Relaxed structures from a DFT study of the gas-phase addition MoO2Cl2 + SiH4 → Mo(SiH3O)(OH)Cl2

They can include metastable forms and fragments. Learned potentials proposed many of the starting structures.

A free molecule (2 Cl, 4 H, 1 Mo, 2 O and 1 Si atoms, triplet), relaxed in ωB97X-D3(BJ):
10
pbc="F F F"
Mo -0.837 0.286 1.032
Cl -0.424 2.124 -0.233
Cl -0.405 0.998 3.129
O -2.617 0.031 0.557
H -3.032 0.646 -0.067
O 0.351 -0.925 0.286
Si 1.496 -0.804 -0.921
H 2.475 0.254 -0.575
H 0.824 -0.49 -2.204
H 2.171 -2.121 -1.004

A free molecule (2 Cl, 4 H, 1 Mo, 2 O and 1 Si atoms, singlet), relaxed in ωB97X-D3(BJ):
10
pbc="F F F"
Mo 0.393 0.178 1.28
Cl 1.608 -1.063 2.718
Cl -1.592 -0.908 1.159
O -0.239 1.79 1.961
H -1.181 1.867 2.179
O 0.872 0.2 -0.504
Si 0.174 -0.395 -1.897
H -1.131 0.274 -2.113
H -0.007 -1.86 -1.775
H 1.102 -0.082 -3.009
